Relaxed crystal structures

CaZrS2 (R-3m), relaxed in r2SCAN:
{"group": "R-3m", "cell": {"a": 3.768, "c": 19.31}, "sites": [["Ca", "3a", 0, 0, 0], ["Zr", "3b", 0, 0, 0.5], ["S", "6c", 0, 0, 0.2452]]}

InZrSe2 (P-3m1), relaxed in r2SCAN:
{"group": "P-3m1", "cell": {"a": 3.744, "c": 8.435}, "sites": [["In", "1a", 0, 0, 0], ["Zr", "1b", 0, 0, 0.5], ["Se", "2d", "1/3", "2/3", 0.306]]}

InZrS2 (P-6m2), relaxed in r2SCAN:
{"group": "P-6m2", "cell": {"a": 3.531, "c": 8.864}, "sites": [["Zr", "1a", 0, 0, 0], ["S", "2h", "1/3", "2/3", 0.1781], ["In", "1d", "1/3", "2/3", 0.5]]}

MgZrS2 (P4/mmm), relaxed in r2SCAN:
{"group": "P4/mmm", "cell": {"a": 3.683, "c": 5.321}, "sites": [["Zr", "1a", 0, 0, 0], ["Mg", "1d", 0.5, 0.5, 0.5], ["S", "1c", 0.5, 0.5, 0], ["S", "1b", 0, 0, 0.5]]}

MgZrS2 (P4/mmm), relaxed in PBEsol:
{"group": "P4/mmm", "cell": {"a": 3.638, "c": 5.252}, "sites": [["Zr", "1a", 0, 0, 0], ["Mg", "1d", 0.5, 0.5, 0.5], ["S", "1c", 0.5, 0.5, 0], ["S", "1b", 0, 0, 0.5]]}

SrZrSe2 (P4/mmm), relaxed in PBEsol:
{"group": "P4/mmm", "cell": {"a": 4.066, "c": 5.716}, "sites": [["Zr", "1a", 0, 0, 0], ["Sr", "1d", 0.5, 0.5, 0.5], ["Se", "1c", 0.5, 0.5, 0], ["Se", "1b", 0, 0, 0.5]]}

BaZrSe2 (P4/mmm), relaxed in r2SCAN:
{"group": "P4/mmm", "cell": {"a": 4.323, "c": 6.118}, "sites": [["Zr", "1a", 0, 0, 0], ["Ba", "1d", 0.5, 0.5, 0.5], ["Se", "1c", 0.5, 0.5, 0], ["Se", "1b", 0, 0, 0.5]]}

InZrS2 (R3m), relaxed in r2SCAN:
{"group": "R3m", "cell": {"a": 3.595, "c": 25.188}, "sites": [["Zr", "3a", 0, 0, 0], ["In", "3a", 0, 0, 0.1633], ["S", "3a", 0, 0, 0.3942], ["S", "3a", 0, 0, 0.6062]]}
